Relaxed structures from a DFT study of an interstitial O2 molecule in amorphous In-Ga-Zn oxide (In:Ga:Zn = 1:2:1)

They can include metastable forms and reference structures, such as a clean host or a free molecule. Learned potentials proposed many of the starting structures, and made any amorphous part.

A periodic cell (Ga36In18O101Zn18, net moment 2 μB), relaxed in r2SCAN:
173
Lattice="12.9293 0 0 0 12.9293 0 0 0 12.9293" pbc="T T T"
Zn 5.078 2.238 0.013
O 7.418 6.318 0.119
O 6.218 11.242 0.15
Zn 12.594 7.479 0.413
O 11.884 11.665 0.406
Ga 4.782 12.44 0.439
In 5.642 5.364 0.455
In 9.401 5.895 0.572
Ga 2.447 10.796 0.57
O 0.956 4.019 0.733
O 4.463 7.436 0.673
Ga 7.919 11.925 0.692
In 5.333 9.368 0.777
O 11.515 9.045 0.949
O 0.767 0.777 1.125
O 3.673 4.723 1.101
Ga 12.035 1.583 1.285
O 10.327 0.988 1.403
O 9.289 7.898 1.356
O 5.105 0.967 1.502
O 1.128 7.847 1.527
In 2.729 6.655 1.573
O 4.05 10.956 1.576
O 1.254 10.853 1.949
O 7.555 2.314 2.437
O 6.073 4.886 2.465
O 9.19 4.953 2.452
O 7.806 12.438 2.498
Ga 0.85 12.56 2.545
Ga 0.913 3.638 2.602
Zn 7.874 8.184 2.619
Ga 10.571 8.814 2.566
O 6.129 8.861 2.584
O 12.34 2.571 2.804
Zn 0.624 9.193 2.779
Zn 9.14 1.261 2.853
Ga 6.211 1.086 3.036
Ga 7.639 4.061 2.971
O 9.059 9.76 3.077
O 2.486 2.886 3.248
In 4.175 4.284 3.236
Zn 3.673 11.473 3.439
O 11.1 7.182 3.469
O 12.236 12.821 3.466
O 0.498 5.122 3.565
O 3.362 6.218 3.573
O 4.958 2.45 3.842
O 11.854 9.62 3.78
O 2.188 12.82 3.784
Ga 9.757 5.97 3.885
Ga 8.34 11.211 3.851
O 4.758 0.004 4.061
Ga 3.342 1.412 4.114
O 8.381 7.126 4.192
Ga 5.669 9.363 4.29
O 3.891 9.826 4.4
Ga 11.861 1.59 4.454
O 10.031 1.8 4.502
O 1.015 8.168 4.477
O 6.721 10.805 4.681
O 7.064 1.053 4.81
O 7.688 4.119 4.824
Ga 12.067 7.926 4.906
In 11.659 11.368 4.931
O 9.625 11.962 4.906
Zn 12.08 4.673 5.02
In 1.682 6.114 4.994
Zn 4.701 6.614 5.158
O 10.211 4.95 5.321
O 12.713 2.932 5.445
O 6.042 7.914 5.358
In 6.093 2.97 5.539
O 4.828 4.698 5.481
In 2.388 9.243 5.685
Zn 1.313 12.694 5.735
O 0.884 10.775 5.754
In 5.941 12.436 5.814
In 8.86 0.819 5.934
O 2.523 1.431 5.933
O 12.672 6.353 5.936
Ga 7.81 7.51 5.852
O 12.34 0.428 5.976
O 2.08 4.422 6.237
O 3.099 7.237 6.219
Ga 8.731 4.381 6.376
O 11.01 8.318 6.381
Ga 1.28 2.827 6.459
O 5.021 1.645 6.936
O 8.155 8.971 6.937
O 7.694 12.34 6.94
O 8.052 6.067 7.002
O 4.308 11.893 6.959
O 7.507 2.829 7.149
Zn 3.699 4.846 7.068
O 11.43 11.233 7.059
Ga 3.521 0.566 7.435
Ga 11.419 0.109 7.585
O 9.956 1.22 7.72
In 10.091 9.71 7.655
In 12.179 7.142 7.829
O 2.455 9.438 7.797
O 1.755 12.514 7.778
O 4.951 8.509 8.013
In 0.628 10.651 7.958
O 9.542 4.271 8.107
O 0.967 2.488 8.246
Ga 3.247 7.572 8.182
Ga 6.756 8.773 8.205
Zn 4.366 10.394 8.169
Ga 6.202 2.149 8.311
O 1.226 6.861 8.491
O 4.01 5.86 8.577
Ga 8.792 6.045 8.75
O 12.066 9.173 8.658
Ga 7.677 11.872 8.701
O 6.439 10.482 8.826
Ga 9.756 2.653 8.944
O 9.417 11.132 9.012
O 6.562 0.545 9.082
Ga 1.207 0.82 9.078
O 12.382 12.898 9.122
O 10.556 6.661 9.155
O 3.196 1.09 9.279
O 7.785 7.712 9.299
O 5.246 3.273 9.412
Zn 0.178 3.55 9.689
Zn 5.444 5.18 9.661
O 11.364 2.564 9.819
O 7.611 5.282 10.084
O 4.046 10.893 10.116
Zn 3.472 2.892 10.165
O 3.061 7.98 10.196
O 0.991 10.403 10.168
O 8.447 2.4 10.376
In 1.386 6.267 10.431
Ga 12.376 9.409 10.473
O 2.011 4.145 10.603
O 12.448 5.126 10.645
Ga 2.657 9.766 10.596
Zn 3.799 12.729 10.605
Ga 11.88 1.015 10.715
O 7.712 11.759 10.71
Zn 6.106 10.52 10.822
O 0.817 1.19 10.886
In 7.08 0.806 11.035
Ga 11.16 6.559 10.972
Ga 9.595 11.386 10.952
In 7.278 7.266 11.241
O 12.677 7.746 11.234
O 10.819 9.967 11.212
O 10.355 0.162 11.283
Ga 7.799 3.932 11.323
O 5.251 6.136 11.323
Ga 3.987 7.423 11.746
O 9.591 7.454 11.686
O 5.822 8.81 11.687
O 5.156 0.545 11.751
O 3.262 2.554 12.239
O 6.278 3.573 12.307
O 2.432 6.222 12.258
O 2.891 9.428 12.405
Zn 1.888 1.149 12.521
O 11.763 2.332 12.508
O 9.241 3.981 12.464
Zn 12.268 4.218 12.49
O 12.725 11.539 12.48
In 9.64 1.876 12.555
Ga 2.457 4.244 12.559
O 2.954 12.36 12.573
Ga 9.996 9.046 12.751
O 9.03 10.691 12.801
O 7.934 0.709 12.885
O 11.433 5.938 12.906

A periodic cell (Ga36In18O101Zn18, net moment 2 μB), relaxed in HSE06:
173
Lattice="12.9293 0 0 0 12.9293 0 0 0 12.9293" pbc="T T T"
Zn 5.075 2.236 0.002
O 7.424 6.287 0.097
O 6.234 11.25 0.162
In 5.646 5.358 0.446
Zn 12.593 7.484 0.404
O 11.897 11.654 0.398
Ga 4.804 12.445 0.443
In 9.398 5.891 0.576
Ga 2.47 10.806 0.574
O 0.957 4.033 0.749
O 4.453 7.458 0.662
Ga 7.94 11.927 0.681
In 5.354 9.372 0.774
O 11.502 9.033 0.953
O 0.76 0.761 1.122
O 3.675 4.746 1.091
Ga 12.046 1.597 1.276
O 10.341 1.016 1.392
O 9.28 7.888 1.352
O 5.12 0.969 1.503
O 1.122 7.814 1.542
In 2.743 6.666 1.57
O 4.071 10.953 1.571
O 1.283 10.854 1.959
O 7.544 2.314 2.456
O 6.062 4.873 2.451
O 9.17 4.963 2.455
O 7.865 12.419 2.486
Ga 0.849 12.555 2.547
Ga 0.912 3.648 2.616
Zn 7.875 8.169 2.634
Ga 10.566 8.797 2.568
O 6.131 8.862 2.578
Zn 9.128 1.237 2.83
O 12.365 2.551 2.81
Zn 0.623 9.185 2.773
Ga 7.629 4.061 2.977
Ga 6.183 1.125 3.057
O 9.063 9.733 3.094
O 2.494 2.902 3.248
In 4.174 4.293 3.234
Zn 3.675 11.483 3.434
O 11.087 7.179 3.485
O 12.242 12.8 3.475
O 0.485 5.111 3.594
O 3.344 6.211 3.565
O 11.854 9.611 3.781
Ga 8.348 11.194 3.84
O 2.186 12.831 3.782
O 4.945 2.465 3.859
Ga 9.747 5.963 3.893
O 4.75 0.023 4.066
Ga 3.328 1.424 4.124
O 8.376 7.116 4.208
Ga 5.667 9.367 4.281
O 3.892 9.84 4.412
Ga 11.858 1.578 4.451
O 10.029 1.756 4.489
O 1.011 8.165 4.488
O 6.717 10.813 4.66
O 7.053 1.056 4.823
O 7.67 4.117 4.826
Ga 12.063 7.924 4.911
In 11.66 11.357 4.927
O 9.625 11.924 4.917
In 1.668 6.114 4.996
Zn 12.07 4.668 5.057
Zn 4.691 6.621 5.154
O 10.192 4.931 5.317
O 6.041 7.917 5.34
O 12.7 2.918 5.457
O 4.818 4.705 5.474
In 6.081 2.981 5.552
In 2.388 9.235 5.678
Zn 1.309 12.688 5.737
O 0.889 10.763 5.764
In 5.942 12.432 5.8
In 8.864 0.782 5.911
O 2.515 1.436 5.936
Ga 7.8 7.512 5.859
O 12.34 0.421 5.967
O 12.664 6.359 5.951
O 2.06 4.427 6.24
O 3.089 7.234 6.215
Ga 8.707 4.386 6.382
O 11.019 8.327 6.389
Ga 1.27 2.828 6.461
O 8.159 8.963 6.947
O 7.681 12.345 6.934
O 5.001 1.676 6.951
O 8.052 6.073 7.007
O 11.431 11.236 7.047
O 4.331 11.915 6.968
Zn 3.683 4.859 7.058
O 7.466 2.879 7.163
Ga 3.523 0.575 7.435
Ga 11.418 0.111 7.569
In 10.097 9.724 7.638
O 9.949 1.219 7.696
In 12.173 7.152 7.835
O 2.464 9.433 7.78
O 1.756 12.509 7.775
In 0.643 10.64 7.949
O 4.964 8.522 7.998
O 9.53 4.265 8.105
O 0.974 2.49 8.248
Ga 3.265 7.585 8.181
Ga 6.764 8.779 8.216
Zn 4.375 10.404 8.174
Ga 6.186 2.166 8.321
O 1.206 6.871 8.51
O 4.016 5.875 8.563
O 12.068 9.184 8.646
Ga 7.678 11.878 8.695
Ga 8.788 6.039 8.755
O 6.45 10.485 8.836
Ga 9.748 2.648 8.933
O 9.411 11.122 9.001
O 6.591 0.569 9.083
Ga 1.207 0.818 9.068
O 12.379 12.913 9.1
O 10.557 6.649 9.155
O 3.191 1.079 9.28
O 7.765 7.695 9.305
O 5.229 3.279 9.426
Zn 0.165 3.551 9.686
Zn 5.437 5.186 9.664
O 11.356 2.557 9.805
O 7.619 5.278 10.093
O 0.994 10.389 10.147
O 4.045 10.891 10.119
Zn 3.457 2.884 10.173
O 3.074 7.989 10.197
O 8.455 2.404 10.382
In 1.373 6.259 10.429
Ga 12.375 9.406 10.458
O 2.002 4.149 10.616
O 12.445 5.131 10.65
Ga 2.658 9.768 10.597
Zn 3.816 12.727 10.611
Ga 11.882 1.011 10.69
O 7.729 11.77 10.701
Zn 6.137 10.518 10.827
O 0.813 1.166 10.877
Ga 9.606 11.385 10.941
In 7.1 0.806 11.033
Ga 11.155 6.564 10.973
In 7.281 7.262 11.245
O 12.668 7.748 11.228
O 10.828 9.971 11.206
O 10.371 0.159 11.275
Ga 7.805 3.934 11.334
O 5.251 6.147 11.328
O 5.18 0.546 11.75
Ga 3.967 7.407 11.747
O 9.589 7.464 11.682
O 5.875 8.821 11.711
O 3.252 2.558 12.247
O 2.424 6.226 12.246
O 6.279 3.577 12.309
O 2.868 9.44 12.402
Zn 1.882 1.14 12.518
In 9.66 1.878 12.544
O 11.773 2.344 12.504
O 9.239 3.97 12.477
Zn 12.269 4.231 12.499
O 12.739 11.502 12.502
Ga 2.451 4.248 12.566
O 2.978 12.368 12.585
Ga 9.994 9.043 12.746
O 9.034 10.685 12.784
O 7.964 0.706 12.87
O 11.415 5.944 12.899

A periodic cell (Ga36In18O101Zn18, charge -1, net moment 1 μB), relaxed in r2SCAN:
173
Lattice="12.9293 0 0 0 12.9293 0 0 0 12.9293" pbc="T T T"
Zn 5.06 2.216 0.011
O 7.457 6.179 0.047
O 6.192 11.244 0.122
O 12.517 11.418 0.22
In 5.632 5.346 0.446
Zn 12.617 7.509 0.417
Ga 4.713 12.407 0.421
Ga 2.276 10.725 0.482
In 9.43 5.891 0.595
O 0.942 4.04 0.747
O 4.501 7.387 0.694
Ga 7.88 11.919 0.686
In 5.256 9.383 0.752
O 11.482 9.003 1.013
O 3.665 4.703 1.099
O 0.799 0.802 1.164
Ga 12.038 1.545 1.287
O 10.327 0.959 1.406
O 9.241 7.875 1.382
O 5.076 0.937 1.486
O 1.162 7.887 1.521
O 3.985 10.949 1.505
In 2.735 6.65 1.575
O 1.461 10.815 2.187
O 7.532 2.284 2.441
O 6.065 4.869 2.459
O 9.184 4.924 2.463
O 7.779 12.414 2.501
Ga 0.801 12.501 2.521
Ga 0.887 3.628 2.611
Zn 7.829 8.173 2.638
Ga 10.535 8.772 2.61
O 6.105 8.896 2.558
Zn 9.125 1.232 2.847
O 12.317 2.555 2.805
Zn 0.613 9.184 2.818
Ga 6.174 1.046 3.024
Ga 7.625 4.033 2.965
O 9.036 9.721 3.136
In 4.163 4.264 3.23
O 2.468 2.897 3.261
Zn 3.535 11.451 3.353
O 11.072 7.152 3.519
O 12.195 12.789 3.458
O 0.47 5.107 3.587
O 3.347 6.199 3.573
O 4.935 2.42 3.833
O 11.832 9.584 3.817
O 2.11 12.867 3.81
Ga 9.726 5.935 3.908
Ga 8.323 11.198 3.86
O 4.707 12.886 4.033
Ga 3.309 1.394 4.108
O 8.35 7.094 4.202
Ga 5.641 9.375 4.268
Ga 11.844 1.568 4.449
O 3.87 9.839 4.382
O 10.011 1.789 4.5
O 1.002 8.132 4.499
O 6.715 10.787 4.702
O 7.036 1.031 4.802
O 7.673 4.102 4.82
Ga 12.059 7.898 4.944
In 11.636 11.347 4.944
O 9.608 11.965 4.901
In 1.67 6.091 5.009
Zn 12.063 4.66 5.058
Zn 4.705 6.6 5.141
O 10.189 4.922 5.345
O 6.032 7.917 5.33
O 12.701 2.91 5.45
In 6.078 2.944 5.524
O 4.822 4.68 5.46
In 2.394 9.224 5.67
Zn 1.292 12.683 5.723
O 0.879 10.748 5.763
In 5.911 12.421 5.794
In 8.843 0.811 5.937
O 2.521 1.438 5.948
Ga 7.792 7.511 5.86
O 12.313 0.408 5.974
O 12.662 6.331 5.978
O 3.112 7.212 6.21
O 2.074 4.408 6.251
Ga 8.699 4.363 6.393
O 11.063 8.334 6.448
Ga 1.268 2.813 6.466
O 5.012 1.642 6.938
O 8.19 8.955 6.948
O 7.667 12.349 6.944
O 8.037 6.06 7.011
O 4.306 11.892 6.972
O 7.493 2.829 7.14
Zn 3.705 4.827 7.06
O 11.423 11.216 7.069
Ga 3.503 0.562 7.434
Ga 11.404 0.087 7.599
O 9.947 1.217 7.73
O 2.506 9.413 7.768
In 10.133 9.688 7.753
O 1.735 12.516 7.762
In 12.214 7.175 7.884
O 5 8.499 8.005
In 0.653 10.611 7.952
O 9.531 4.261 8.12
Ga 3.29 7.561 8.169
Ga 6.8 8.773 8.223
Zn 4.416 10.383 8.156
Ga 6.19 2.148 8.311
O 0.952 2.488 8.256
O 4.057 5.852 8.548
O 1.254 6.843 8.494
Ga 7.694 11.888 8.711
Ga 8.803 6.036 8.757
O 12.097 9.202 8.777
O 6.484 10.477 8.842
Ga 9.753 2.648 8.968
O 9.435 11.159 9.033
O 6.579 0.559 9.09
Ga 1.19 0.81 9.076
O 12.366 12.904 9.138
O 10.564 6.667 9.17
O 3.18 1.08 9.277
O 7.826 7.708 9.313
O 5.228 3.267 9.409
Zn 0.176 3.564 9.699
Zn 5.458 5.171 9.672
O 11.365 2.573 9.838
O 7.616 5.272 10.086
O 1.127 10.416 10.075
O 4.126 10.894 10.101
Zn 3.46 2.877 10.176
O 3.099 7.953 10.169
O 8.447 2.411 10.4
In 1.392 6.288 10.447
O 2.01 4.154 10.611
Ga 12.493 9.544 10.638
Ga 2.757 9.751 10.568
Zn 3.77 12.712 10.605
Ga 11.885 1.022 10.741
O 12.453 5.153 10.653
O 7.733 11.787 10.723
O 0.818 1.19 10.888
Zn 6.144 10.532 10.852
Ga 11.179 6.615 10.985
Ga 9.615 11.401 10.989
In 7.062 0.826 11.052
O 10.826 9.983 11.233
O 10.356 0.179 11.298
O 5.246 6.133 11.326
In 7.302 7.264 11.252
O 12.71 7.784 11.264
Ga 7.814 3.956 11.367
O 5.133 0.54 11.742
O 9.606 7.481 11.713
O 5.878 8.798 11.695
Ga 3.989 7.43 11.764
O 3.241 2.542 12.242
O 6.272 3.543 12.303
O 2.434 6.23 12.272
O 3.066 9.384 12.375
Zn 1.88 1.108 12.522
O 11.773 2.326 12.521
O 9.273 3.964 12.487
Zn 12.254 4.222 12.494
O 2.917 12.321 12.522
In 9.641 1.862 12.565
Ga 2.443 4.235 12.567
O 0.444 10.597 12.562
Ga 10.008 9.074 12.775
O 9.011 10.689 12.82
O 7.922 0.71 12.901
O 11.45 5.955 12.917

A periodic cell (Ga36In18O101Zn18, charge -1, net moment 1 μB), relaxed in HSE06:
173
Lattice="12.9293 0 0 0 12.9293 0 0 0 12.9293" pbc="T T T"
Zn 5.055 2.215 0.001
O 7.464 6.149 0.025
O 6.207 11.253 0.134
O 12.548 11.404 0.224
In 5.633 5.348 0.439
Zn 12.613 7.514 0.409
Ga 4.733 12.41 0.425
Ga 2.298 10.732 0.482
In 9.425 5.887 0.602
O 4.491 7.398 0.689
In 5.272 9.383 0.747
Ga 7.9 11.924 0.676
O 0.942 4.052 0.762
O 11.469 8.994 1.013
O 3.663 4.722 1.091
O 0.794 0.787 1.164
Ga 12.049 1.555 1.279
O 10.339 0.985 1.396
O 9.236 7.863 1.38
O 5.088 0.939 1.486
O 1.153 7.85 1.539
O 4.003 10.945 1.5
In 2.745 6.654 1.576
O 1.479 10.814 2.187
O 6.052 4.858 2.446
O 7.521 2.285 2.46
O 9.163 4.936 2.468
O 7.829 12.401 2.489
Ga 0.803 12.494 2.522
Ga 0.887 3.635 2.626
Zn 7.832 8.164 2.649
Ga 10.533 8.758 2.608
O 6.104 8.893 2.553
Zn 9.115 1.215 2.826
O 12.338 2.538 2.811
Zn 0.621 9.178 2.817
Ga 6.15 1.08 3.04
Ga 7.614 4.035 2.971
O 9.041 9.703 3.139
In 4.161 4.27 3.229
O 2.474 2.907 3.26
Zn 3.54 11.453 3.35
O 11.061 7.151 3.534
O 12.204 12.77 3.465
O 0.46 5.096 3.614
O 3.329 6.189 3.568
O 4.923 2.431 3.848
O 11.834 9.578 3.817
Ga 8.329 11.184 3.845
O 2.111 12.87 3.809
Ga 9.716 5.933 3.916
O 4.702 12.901 4.036
Ga 3.297 1.401 4.117
O 8.349 7.093 4.217
Ga 5.639 9.375 4.259
Ga 11.843 1.559 4.446
O 3.872 9.847 4.397
O 10.01 1.748 4.49
O 1 8.13 4.511
O 6.71 10.793 4.678
O 7.026 1.033 4.814
O 7.655 4.101 4.821
Ga 12.055 7.899 4.948
In 11.634 11.339 4.937
O 9.605 11.931 4.907
In 1.656 6.091 5.014
Zn 12.052 4.656 5.091
Zn 4.695 6.603 5.136
O 10.169 4.907 5.34
O 6.03 7.918 5.315
O 12.689 2.899 5.46
In 6.067 2.952 5.535
O 4.813 4.684 5.454
In 2.395 9.215 5.669
Zn 1.289 12.674 5.724
O 0.885 10.734 5.78
In 5.915 12.415 5.779
In 8.846 0.776 5.916
O 2.513 1.44 5.949
Ga 7.782 7.513 5.868
O 12.316 0.403 5.964
O 12.654 6.338 5.989
O 3.103 7.211 6.208
O 2.056 4.413 6.256
Ga 8.677 4.369 6.397
Ga 1.261 2.814 6.466
O 11.066 8.339 6.453
O 7.656 12.351 6.939
O 4.993 1.674 6.953
Zn 3.693 4.838 7.05
O 8.037 6.066 7.016
O 8.192 8.948 6.959
O 4.329 11.913 6.979
O 11.417 11.225 7.052
O 7.453 2.876 7.153
Ga 3.507 0.571 7.432
Ga 11.404 0.093 7.58
O 9.94 1.216 7.707
In 10.138 9.706 7.73
O 2.516 9.407 7.757
O 1.739 12.511 7.76
In 12.201 7.18 7.888
In 0.672 10.602 7.948
O 5.014 8.514 7.992
O 9.518 4.256 8.117
Ga 3.315 7.575 8.169
Ga 6.809 8.78 8.236
Zn 4.427 10.395 8.161
Ga 6.174 2.166 8.32
O 0.959 2.489 8.256
O 4.063 5.866 8.535
O 1.223 6.849 8.514
Ga 7.695 11.894 8.706
Ga 8.797 6.029 8.762
O 12.097 9.215 8.757
O 6.493 10.48 8.854
Ga 9.744 2.643 8.958
O 9.427 11.145 9.024
O 6.608 0.584 9.089
Ga 1.191 0.809 9.065
O 12.365 12.917 9.114
O 10.562 6.653 9.172
O 3.177 1.07 9.277
O 7.805 7.691 9.32
O 5.211 3.276 9.422
Zn 0.162 3.564 9.694
Zn 5.451 5.18 9.678
O 11.358 2.565 9.823
O 7.62 5.268 10.096
O 1.126 10.395 10.066
O 4.124 10.89 10.102
Zn 3.446 2.87 10.184
O 3.107 7.957 10.168
O 8.454 2.417 10.408
In 1.377 6.276 10.444
O 2.002 4.157 10.625
Ga 12.488 9.532 10.612
Ga 2.759 9.748 10.568
Zn 3.789 12.71 10.608
Ga 11.888 1.017 10.717
O 12.448 5.154 10.66
O 7.75 11.801 10.715
O 0.815 1.167 10.877
Zn 6.174 10.532 10.862
In 7.081 0.827 11.049
Ga 11.172 6.616 10.988
Ga 9.626 11.403 10.979
O 10.842 9.993 11.232
O 10.371 0.178 11.291
O 5.244 6.151 11.333
In 7.307 7.264 11.26
O 12.698 7.782 11.258
Ga 7.816 3.96 11.383
O 5.157 0.542 11.74
O 9.603 7.495 11.707
O 5.937 8.813 11.725
Ga 3.958 7.413 11.771
O 3.23 2.544 12.25
O 6.268 3.552 12.308
O 2.421 6.234 12.262
O 3.07 9.386 12.372
Zn 1.873 1.096 12.519
O 11.782 2.334 12.518
O 9.271 3.953 12.502
Zn 12.253 4.233 12.503
O 2.94 12.326 12.529
In 9.66 1.863 12.554
Ga 2.435 4.235 12.574
O 0.47 10.606 12.571
Ga 10.01 9.075 12.768
O 9.018 10.688 12.804
O 7.95 0.71 12.886
O 11.429 5.96 12.911

A periodic cell (Ga36In18O101Zn18, charge -2), relaxed in r2SCAN:
173
Lattice="12.9293 0 0 0 12.9293 0 0 0 12.9293" pbc="T T T"
O 7.949 0.823 0.014
Zn 5.06 2.21 0.057
O 11.601 5.88 0.063
O 7.134 8.383 0.139
O 9.347 11.011 0.058
O 6.341 11.287 0.304
In 5.638 5.395 0.382
Zn 12.608 7.565 0.368
Ga 4.822 12.394 0.459
In 9.58 5.82 0.612
O 4.483 7.406 0.641
Ga 2.395 10.798 0.581
O 1.02 3.922 0.743
Ga 8.02 12.042 0.757
O 11.451 9.069 0.89
In 5.39 9.37 0.864
O 0.722 0.581 1.054
O 3.728 4.675 1.072
Ga 12.072 1.508 1.272
O 10.347 0.997 1.416
O 9.329 7.793 1.399
O 5.119 0.937 1.528
In 2.741 6.643 1.496
O 1.062 7.712 1.638
O 4.027 10.907 1.57
O 1.262 10.813 2.031
O 6.094 4.953 2.417
O 7.559 2.346 2.46
O 9.205 4.954 2.493
Ga 10.576 8.81 2.533
Ga 0.942 3.613 2.607
Zn 7.846 8.214 2.553
Ga 0.83 12.506 2.577
O 7.829 12.522 2.583
O 6.051 8.757 2.717
O 12.413 2.485 2.797
Zn 0.625 9.151 2.789
Zn 9.166 1.327 2.86
Ga 6.26 1.059 3.046
Ga 7.629 4.097 2.961
O 9.04 9.794 2.974
O 2.525 2.878 3.241
In 4.209 4.288 3.205
Zn 3.677 11.463 3.43
O 3.357 6.2 3.543
O 11.102 7.178 3.473
O 12.223 12.786 3.497
O 0.497 5.075 3.582
O 4.993 2.451 3.824
O 11.835 9.609 3.776
O 2.196 12.829 3.778
Ga 9.731 6.016 3.91
Ga 8.357 11.204 3.858
Ga 3.375 1.406 4.105
O 4.774 12.922 4.068
O 8.379 7.199 4.22
Ga 5.667 9.346 4.39
Ga 11.877 1.563 4.468
O 10.044 1.767 4.539
O 0.997 8.161 4.505
O 3.896 9.859 4.465
O 6.74 10.799 4.697
O 7.084 1.047 4.842
O 7.67 4.136 4.814
Ga 12.043 7.923 4.912
Zn 12.072 4.658 5.015
In 1.681 6.11 4.98
In 11.676 11.333 4.973
O 9.625 11.892 4.98
Zn 4.693 6.602 5.142
O 10.208 4.937 5.299
O 12.735 2.92 5.441
In 6.096 2.964 5.539
O 4.828 4.689 5.488
O 6.021 7.898 5.468
In 2.364 9.244 5.689
O 0.855 10.785 5.744
Zn 1.322 12.699 5.733
In 5.952 12.431 5.834
O 2.56 1.439 5.917
O 12.657 6.342 5.928
Ga 7.808 7.525 5.9
O 12.341 0.421 5.991
In 8.863 0.772 5.977
O 2.105 4.433 6.242
O 3.102 7.223 6.21
Ga 1.317 2.83 6.441
Ga 8.743 4.345 6.356
O 10.965 8.322 6.365
O 5.065 1.59 6.915
O 8.092 6.039 6.979
O 8.113 9 6.99
O 4.334 11.857 6.971
O 7.668 12.324 7.02
O 7.515 2.828 7.138
Zn 3.713 4.882 7.102
O 11.446 11.233 7.112
Ga 3.546 0.537 7.429
Ga 11.436 0.121 7.611
O 9.96 1.209 7.749
In 10.064 9.72 7.687
O 1.772 12.522 7.729
In 12.164 7.12 7.823
O 2.349 9.377 7.766
In 0.598 10.656 7.99
O 9.591 4.218 8.062
O 4.917 8.567 8.059
O 1.006 2.485 8.224
Ga 3.204 7.596 8.195
Ga 6.207 2.161 8.307
Ga 6.728 8.795 8.294
Zn 4.328 10.412 8.263
O 1.204 6.781 8.479
O 4.039 5.916 8.6
Ga 8.826 5.968 8.72
O 11.978 9.109 8.652
Ga 7.665 11.88 8.803
Ga 9.773 2.648 8.996
O 12.437 0.001 9.113
O 6.567 0.591 9.143
Ga 1.275 0.814 9.058
O 10.58 6.576 9.148
O 6.448 10.466 9.059
O 9.413 11.152 9.053
O 3.246 1.11 9.243
O 5.201 3.358 9.276
O 7.763 7.624 9.261
Zn 0.233 3.566 9.643
Zn 5.531 5.238 9.654
O 11.422 2.569 9.805
O 3.522 11.053 9.88
O 7.673 5.169 10.028
Zn 3.497 2.9 10.125
O 0.792 10.42 10.141
O 2.941 8.001 10.202
O 8.512 2.431 10.444
In 1.43 6.289 10.451
Ga 12.262 9.357 10.474
O 2.049 4.136 10.576
Zn 3.846 12.72 10.615
Ga 11.988 1.047 10.725
O 12.506 5.079 10.664
Ga 2.48 9.801 10.664
O 7.804 11.879 10.807
O 0.917 1.157 10.871
Ga 11.224 6.451 10.973
Ga 9.656 11.447 11.043
In 7.084 0.923 11.092
Zn 6.447 10.414 11.118
In 7.54 7.115 11.245
O 12.671 7.709 11.211
O 10.678 9.869 11.187
O 10.484 0.175 11.284
O 5.412 6.361 11.264
Ga 7.882 4.042 11.532
O 9.702 7.216 11.731
Ga 4.103 7.638 11.671
O 4.926 9.348 11.7
O 5.176 0.494 11.773
O 7.861 9.134 11.988
O 3.276 2.521 12.219
O 6.211 3.494 12.195
O 2.47 6.167 12.262
O 2.212 9.407 12.428
Zn 1.924 1.112 12.54
In 9.727 1.829 12.505
O 11.882 2.259 12.492
O 9.487 3.898 12.468
Ga 2.485 4.218 12.536
Zn 12.323 4.159 12.513
O 2.992 12.348 12.629
O 7.617 5.659 12.76
Ga 9.826 9.086 12.76
